Relaxed surfaces of ScMgMo (P4/nmm)

Miller indices refer to the conventional cell with roughly a = 3.2 Å, c = 11.5 Å. A slab's termination, or an adsorbate's site, needn't be the most stable one. Unless it was free, the lattice is the bulk crystal's, which may come from another functional.

A (001) slab (2 Mg, 2 Mo and 2 Sc atoms), relaxed in LDA:
6
Lattice="3.157 0 0 0 3.157 0 0 0 24.3253" pbc="T T F"
Mg 2.368 2.368 7.506
Sc 0.789 0.789 9.724
Mo 2.368 2.368 11.475
Mo 0.789 0.789 12.85
Sc 2.368 2.368 14.602
Mg 0.789 0.789 16.82

A (110) slab (10 Mg, 10 Mo and 10 Sc atoms), relaxed in LDA:
30
Lattice="4.4647 0 0 0 11.5316 0 0 0 23.8295" pbc="T T F"
Sc 0 2.307 7.374
Mg 2.232 4.659 7.423
Mg 0 6.872 7.423
Sc 2.232 9.225 7.374
Mo 2.232 0.617 7.589
Mo 0 10.915 7.589
Mg 0 4.686 9.624
Mg 2.232 6.845 9.624
Mo 0 0.716 9.7
Sc 2.232 2.456 9.668
Sc 0 9.075 9.668
Mo 2.232 10.816 9.7
Mo 2.232 0.695 11.915
Sc 0 2.432 11.915
Mg 2.232 4.72 11.915
Mg 0 6.811 11.915
Sc 2.232 9.099 11.915
Mo 0 10.836 11.915
Mo 0 0.716 14.129
Mo 2.232 10.816 14.129
Sc 2.232 2.456 14.161
Mg 0 4.686 14.206
Mg 2.232 6.845 14.206
Sc 0 9.075 14.161
Mo 2.232 0.617 16.241
Mo 0 10.915 16.241
Mg 2.232 4.659 16.406
Mg 0 6.872 16.406
Sc 0 2.307 16.455
Sc 2.232 9.225 16.455

A (102) slab (10 Mg, 10 Mo and 10 Sc atoms), relaxed in LDA with the first 10 atoms held:
30
Lattice="3.157 0 0 0 13.147 0 0 0 28.0225" pbc="T T F"
Sc 0.789 10.354 11.719
Mo 2.368 8.065 12.265
Mo 0.789 6.099 12.988
Sc 2.368 3.81 13.534
Mg 0.789 1.053 13.825
Mg 2.368 11.595 14.198
Sc 0.789 8.838 14.488
Mo 2.368 6.549 15.034
Mo 0.789 4.583 15.757
Sc 2.368 2.294 16.304
Mo 0.789 9.267 7.749
Sc 2.368 6.95 8.027
Mg 0.789 4.132 8.21
Mg 2.368 1.493 8.539
Sc 0.789 11.904 8.788
Mo 2.368 9.63 9.552
Mo 0.789 7.584 10.231
Sc 2.368 5.292 10.744
Mg 0.789 2.537 11.027
Mg 2.368 13.056 11.296
Mg 0.789 12.739 16.727
Mg 2.368 10.111 16.995
Sc 0.789 7.356 17.278
Mo 2.368 5.064 17.791
Mo 0.789 3.018 18.47
Sc 2.368 0.744 19.234
Mg 0.789 11.155 19.484
Mg 2.368 8.516 19.813
Sc 0.789 5.698 19.995
Mo 2.368 3.381 20.273

A (113) slab (12 Mg, 12 Mo and 12 Sc atoms), relaxed in LDA:
36
Lattice="4.4647 0 0 2.2324 13.3352 0 0 0 26.9971" pbc="T T F"
Sc 4.465 6.54 7.546
Mg 4.465 3.293 8.204
Mo 2.232 7.847 8.576
Mg 4.465 0.251 9.002
Mo 4.465 8.899 9.212
Sc 2.232 5.197 9.387
Sc 2.232 10.44 9.859
Mg 2.232 2.048 10.025
Mo 4.465 6.655 10.32
Mg 4.465 12.358 10.862
Mo 2.232 7.865 11.073
Sc 4.465 4.006 11.281
Sc 4.465 9.365 11.942
Mg 4.465 0.843 11.989
Mo 2.232 5.495 12.201
Mo 4.465 6.672 12.937
Mg 2.232 11.274 12.979
Sc 2.232 2.813 13.123
Sc 2.232 8.162 13.875
Mg 4.465 13.036 14.018
Mo 4.465 4.303 14.06
Mo 2.232 5.479 14.796
Mg 4.465 10.132 15.008
Sc 4.465 1.609 15.055
Sc 4.465 6.968 15.716
Mo 2.232 3.11 15.925
Mg 2.232 11.952 16.135
Mo 4.465 4.32 16.677
Mg 2.232 8.927 16.972
Sc 2.232 0.534 17.138
Sc 2.232 5.778 17.61
Mo 4.465 2.076 17.785
Mg 4.465 10.724 17.995
Mo 2.232 3.127 18.421
Mg 4.465 7.681 18.793
Sc 4.465 4.435 19.451

A (103) slab (10 Mg, 10 Mo and 10 Sc atoms), relaxed in LDA with the first 12 atoms held:
30
Lattice="3.157 0 0 0 14.9224 0 0 0 26.9813" pbc="T T F"
Sc 0.789 10.291 11.986
Mo 2.368 7.941 12.098
Mg 2.368 13.054 12.212
Mg 0.789 0.761 12.329
Mo 0.789 5.874 12.444
Sc 2.368 3.524 12.556
Sc 0.789 8.288 14.426
Mo 2.368 5.937 14.538
Mg 2.368 11.05 14.652
Mg 0.789 13.68 14.769
Mo 0.789 3.871 14.883
Sc 2.368 1.52 14.995
Mg 0.789 4.855 7.488
Sc 2.368 7.63 7.718
Mo 0.789 9.948 7.886
Sc 0.789 12.356 9.493
Mg 2.368 0.149 9.713
Mo 2.368 9.989 9.727
Mg 0.789 2.776 9.824
Mo 0.789 7.858 10.014
Sc 2.368 5.507 10.086
Sc 0.789 6.304 16.895
Mo 2.368 3.954 16.967
Mg 2.368 9.035 17.158
Mo 0.789 1.822 17.254
Mg 0.789 11.662 17.268
Sc 2.368 14.378 17.489
Mo 2.368 1.863 19.096
Sc 0.789 4.181 19.263
Mg 2.368 6.956 19.494

A (313) slab (22 Mg, 22 Mo and 22 Sc atoms), relaxed in LDA:
66
Lattice="9.9834 0 0 0.9983 11.9142 0 0 0 25.7867" pbc="T T F"
Sc 9.675 3.635 7.553
Mg 1.485 6.279 7.943
Mo 4.463 1.966 8.196
Mg 3.468 8.632 8.251
Sc 6.496 3.915 8.386
Mo 9.474 0.952 8.466
Mg 8.484 6.447 8.686
Sc 5.571 11.1 8.696
Mo 1.421 2.309 8.953
Mg 10.412 9.018 8.957
Mo 6.389 1.079 9.276
Sc 3.49 4.239 9.352
Mg 5.504 6.776 9.615
Sc 2.493 11.292 9.564
Mo 8.503 2.683 9.862
Mg 7.507 9.127 10.115
Mo 3.509 1.238 10.27
Sc 0.54 4.595 10.362
Sc 9.471 11.543 10.593
Mg 2.533 7.079 10.708
Mo 5.493 2.894 10.807
Mg 4.503 9.39 11.107
Mo 0.49 1.545 11.176
Sc 7.477 4.884 11.247
Mg 9.503 7.371 11.584
Sc 6.529 11.756 11.659
Mo 2.488 3.159 11.781
Mo 7.477 1.837 12.146
Mg 1.505 9.615 12.094
Sc 4.498 5.116 12.245
Sc 2.493 0.091 12.58
Mg 6.462 7.613 12.622
Mo 9.482 3.448 12.705
Mo 4.495 2.073 13.082
Sc 1.5 5.43 13.207
Mg 8.513 9.822 13.164
Sc 9.479 0.405 13.542
Mo 6.5 3.684 13.64
Mg 3.487 7.821 13.692
Mo 1.506 2.362 14.005
Sc 8.446 5.679 14.128
Mg 5.472 10.064 14.202
Sc 6.5 0.638 14.54
Mo 3.503 3.976 14.611
Mg 10.472 8.046 14.68
Mo 8.483 2.627 14.98
Mg 2.459 10.356 15.078
Sc 5.504 5.893 15.194
Sc 3.453 0.927 15.425
Mo 0.484 4.283 15.516
Mg 7.468 8.309 15.672
Mo 5.474 2.838 15.925
Sc 2.499 6.143 16.223
Mg 9.471 10.66 16.172
Sc 0.504 1.282 16.435
Mo 7.588 4.442 16.511
Mo 2.573 3.212 16.834
Mg 4.563 8.418 16.83
Sc 9.404 6.335 17.09
Mg 6.491 10.988 17.101
Mo 4.503 4.569 17.321
Sc 7.481 1.606 17.4
Mg 1.523 8.803 17.536
Mo 9.513 3.555 17.59
Mg 3.507 11.157 17.843
Sc 4.302 1.886 18.234

A (111) slab (10 Mg, 10 Mo and 10 Sc atoms), relaxed in LDA:
30
Lattice="4.4647 0 0 2.2324 11.7457 0 0 0 25.4581" pbc="T T F"
Mg 4.465 6.641 7.53
Sc 2.232 8.948 7.845
Mo 4.465 10.536 8.375
Mo 2.232 11.744 8.619
Sc 2.232 1.69 8.714
Mg 4.465 3.943 9.163
Mg 2.232 6.064 9.531
Sc 4.465 8.316 10.053
Mo 2.232 10.022 10.428
Mo 4.465 11.428 10.709
Sc 4.465 1.395 11.014
Mg 2.232 3.555 11.383
Mg 4.465 5.617 11.79
Sc 2.232 7.868 12.235
Mo 4.465 9.577 12.587
Mo 2.232 10.944 12.871
Sc 2.232 0.907 13.223
Mg 4.465 3.159 13.668
Mg 2.232 5.221 14.075
Sc 4.465 7.38 14.444
Mo 2.232 9.093 14.749
Mo 4.465 10.499 15.03
Sc 4.465 0.46 15.405
Mg 2.232 2.712 15.928
Mg 4.465 4.833 16.295
Sc 2.232 7.085 16.744
Mo 4.465 8.778 16.839
Mo 2.232 9.985 17.083
Sc 4.465 11.573 17.613
Mg 4.465 2.134 17.928

A (101) slab (10 Mg, 10 Mo and 10 Sc atoms), relaxed in LDA:
30
Lattice="3.157 0 0 0 11.9559 0 0 0 29.1586" pbc="T T F"
Mg 2.368 3.983 7.375
Mo 0.789 10.493 7.854
Sc 0.789 1.333 8.17
Sc 2.368 8.284 8.613
Mg 0.789 5.569 9.457
Mo 2.368 11.299 9.516
Mg 2.368 2.988 10.334
Mo 0.789 9.454 10.624
Sc 0.789 0.534 11.495
Sc 2.368 7.32 11.625
Mg 0.789 4.64 12.467
Mo 2.368 10.355 12.519
Mg 2.368 2.26 13.567
Mo 0.789 8.594 13.624
Sc 0.789 11.603 14.523
Sc 2.368 6.473 14.635
Mo 2.368 9.483 15.535
Mg 0.789 3.86 15.591
Mo 0.789 7.722 16.64
Mg 2.368 1.481 16.692
Sc 0.789 10.756 17.534
Sc 2.368 5.586 17.664
Mo 2.368 8.623 18.535
Mg 0.789 3.133 18.824
Mo 0.789 6.777 19.642
Mg 2.368 0.551 19.702
Sc 0.789 9.792 20.546
Sc 2.368 4.788 20.989
Mo 2.368 7.583 21.304
Mg 0.789 2.137 21.783

A (203) slab (14 Mg, 14 Mo and 14 Sc atoms), relaxed in LDA with the first 18 atoms held:
42
Lattice="3.157 0 0 0 24.9321 0 0 0 25.5105" pbc="T T F"
Sc 0.789 11.42 10.76
Mg 0.789 3.609 10.965
Mo 0.789 20.397 11.033
Mg 2.368 1.061 11.625
Mo 2.368 9.205 11.557
Sc 2.368 18.183 11.831
Sc 0.789 23.286 12.22
Mg 0.789 15.476 12.425
Mo 0.789 7.332 12.494
Mo 2.368 21.072 13.017
Mg 2.368 12.928 13.085
Sc 2.368 5.117 13.291
Sc 0.789 10.22 13.68
Mg 0.789 2.41 13.885
Mo 0.789 19.198 13.954
Mo 2.368 8.006 14.477
Mg 2.368 24.794 14.545
Sc 2.368 16.984 14.751
Sc 2.368 7.75 7.443
Mg 0.789 5.031 7.901
Mo 0.789 21.79 8.385
Mg 2.368 2.377 8.612
Mo 2.368 10.232 8.788
Sc 2.368 19.508 8.934
Sc 0.789 24.579 9.221
Mg 0.789 16.675 9.475
Mo 0.789 8.5 9.575
Mg 2.368 14.002 9.927
Mo 2.368 22.357 10.134
Sc 2.368 6.284 10.339
Sc 0.789 22.12 15.172
Mo 0.789 6.046 15.377
Mg 0.789 14.402 15.584
Mo 2.368 19.904 15.935
Mg 2.368 11.729 16.036
Sc 2.368 3.825 16.29
Sc 0.789 8.895 16.577
Mo 0.789 18.172 16.723
Mg 0.789 1.094 16.899
Mo 2.368 6.613 17.125
Mg 2.368 23.373 17.61
Sc 0.789 20.653 18.067

A (221) slab (20 Mg, 20 Mo and 20 Sc atoms), relaxed in LDA:
60
Lattice="4.4647 0 0 2.2324 23.1709 0 0 0 25.807" pbc="T T F"
Mg 4.465 6.838 7.524
Sc 2.232 9.164 7.609
Mo 4.465 10.796 7.981
Mo 2.232 12.023 8.108
Sc 4.465 13.72 8.056
Mg 2.232 16.033 8.32
Mg 4.465 18.222 8.533
Sc 2.232 20.57 8.718
Mo 4.465 22.23 9.097
Mo 4.465 0.285 9.219
Sc 2.232 1.985 9.157
Mg 4.465 4.3 9.401
Mg 2.232 6.459 9.577
Sc 4.465 8.747 9.87
Mo 2.232 10.478 10.075
Mo 4.465 11.903 10.218
Sc 2.232 13.634 10.361
Mg 4.465 15.838 10.522
Mg 2.232 17.976 10.72
Sc 4.465 20.195 10.984
Mo 2.232 21.927 11.189
Mo 2.232 0.182 11.331
Sc 4.465 1.922 11.466
Mg 2.232 4.126 11.637
Mg 4.465 6.235 11.863
Sc 2.232 8.521 12.096
Mo 4.465 10.254 12.273
Mo 2.232 11.639 12.416
Sc 4.465 13.368 12.594
Mg 2.232 15.644 12.812
Mg 4.465 17.715 12.995
Sc 2.232 19.99 13.213
Mo 4.465 21.719 13.391
Mo 2.232 23.104 13.534
Sc 2.232 1.666 13.711
Mg 4.465 3.952 13.944
Mg 2.232 6.061 14.17
Sc 4.465 8.265 14.341
Mo 2.232 10.005 14.476
Mo 4.465 11.432 14.618
Sc 2.232 13.163 14.823
Mg 4.465 15.382 15.087
Mg 2.232 17.521 15.285
Sc 4.465 19.725 15.446
Mo 2.232 21.455 15.589
Mo 4.465 22.88 15.732
Sc 4.465 1.44 15.937
Mg 2.232 3.728 16.23
Mg 4.465 5.887 16.406
Mo 4.465 9.903 16.588
Sc 2.232 8.202 16.65
Mo 2.232 11.129 16.71
Sc 4.465 12.789 17.089
Mg 2.232 15.137 17.274
Mg 4.465 17.326 17.487
Mo 4.465 21.336 17.699
Sc 2.232 19.638 17.751
Mo 2.232 22.563 17.826
Sc 2.232 1.024 18.198
Mg 4.465 3.35 18.283

A (213) slab (16 Mg, 16 Mo and 16 Sc atoms), relaxed in LDA:
48
Lattice="7.0594 0 0 -1.4119 12.2849 0 0 0 25.4388" pbc="T T F"
Mg 5.317 6.185 7.546
Sc 3.339 3.565 7.619
Mo 1.108 1.843 7.848
Mg 2.446 6.642 8.639
Mg 4.561 8.981 8.6
Sc -0.304 11.374 8.56
Mo 3.088 0.903 8.795
Sc 0.345 4.2 8.878
Mo 5.244 2.331 8.968
Sc 3.858 11.787 9.844
Mg 1.782 9.484 9.93
Mg -0.295 7.249 9.975
Mo 0.36 1.332 10.084
Mo 2.478 2.915 10.222
Sc 4.619 4.802 10.186
Mo 4.594 1.837 11.346
Mg 3.886 7.724 11.328
Mg -1.074 9.952 11.283
Sc 1.071 12.235 11.334
Mo -0.357 3.42 11.505
Sc 1.756 5.314 11.489
Sc 6.693 0.468 12.641
Mo 1.764 2.377 12.664
Mg 1.031 8.226 12.733
Mg 3.205 10.387 12.706
Mo 3.883 3.951 12.775
Sc 6.014 5.86 12.798
Mo 6.004 2.908 13.934
Sc 3.892 1.014 13.95
Mo 1.054 4.491 14.093
Sc 3.164 6.379 14.104
Mg 0.349 10.89 14.11
Mg 5.309 8.661 14.155
Mo 3.17 3.414 15.217
Sc 1.029 1.527 15.253
Mo 5.287 4.997 15.355
Mg 2.454 9.129 15.508
Mg 4.53 11.364 15.464
Sc 0.378 6.826 15.595
Mo 0.403 3.997 16.471
Sc 5.302 2.129 16.56
Mo 2.56 5.426 16.644
Mg -0.325 9.632 16.838
Mg 1.789 11.971 16.8
Sc 4.539 7.239 16.879
Mo 4.54 4.485 17.591
Sc 2.308 2.763 17.82
Mg 0.33 0.144 17.892

A (212) slab (16 Mg, 16 Mo and 16 Sc atoms), relaxed in LDA:
48
Lattice="7.0594 0 0 1.4119 11.8723 0 0 0 25.5128" pbc="T T F"
Sc 3.362 3.192 7.733
Mo 1.108 1.459 7.761
Mg 5.322 5.815 7.92
Mg 7.433 8.077 8.018
Sc 2.508 10.517 8.17
Mo 3.087 0.409 8.594
Mo 5.239 1.805 8.926
Sc 7.405 3.69 9.029
Mg 2.481 6.112 9.088
Mg 4.584 8.469 9.28
Sc 6.681 10.767 9.461
Mo 0.359 0.692 9.921
Mo 2.472 2.239 10.238
Sc 4.605 4.107 10.438
Mg 6.736 6.516 10.556
Mg 1.758 8.762 10.701
Sc 3.895 11.038 11.012
Mo 4.596 1.035 11.236
Mo 6.699 2.59 11.576
Sc 1.758 4.467 11.78
Mg 3.883 6.89 11.892
Mg 6.024 9.059 12.139
Sc 8.112 11.399 12.35
Mo 1.765 1.418 12.604
Mo 3.883 2.947 12.909
Sc 6.007 4.839 13.162
Mg 1.035 7.179 13.374
Mg 3.177 9.348 13.62
Sc 5.301 11.771 13.733
Mo 6.008 1.775 13.937
Mo 1.052 3.33 14.277
Sc 3.165 5.2 14.501
Mg 5.301 7.475 14.812
Mg 7.383 9.722 14.957
Sc 1.042 0.259 15.075
Mo 3.176 2.126 15.275
Mo 5.289 3.674 15.592
Sc 7.438 5.471 16.052
Mg 2.476 7.769 16.233
Mg 4.578 10.125 16.425
Sc 5.302 0.676 16.483
Mo 0.408 2.56 16.587
Mo 2.561 3.956 16.919
Sc 4.552 5.721 17.343
Mg 6.686 8.161 17.495
Mg 1.738 10.423 17.592
Sc 2.286 1.173 17.78
Mo 4.54 2.907 17.752
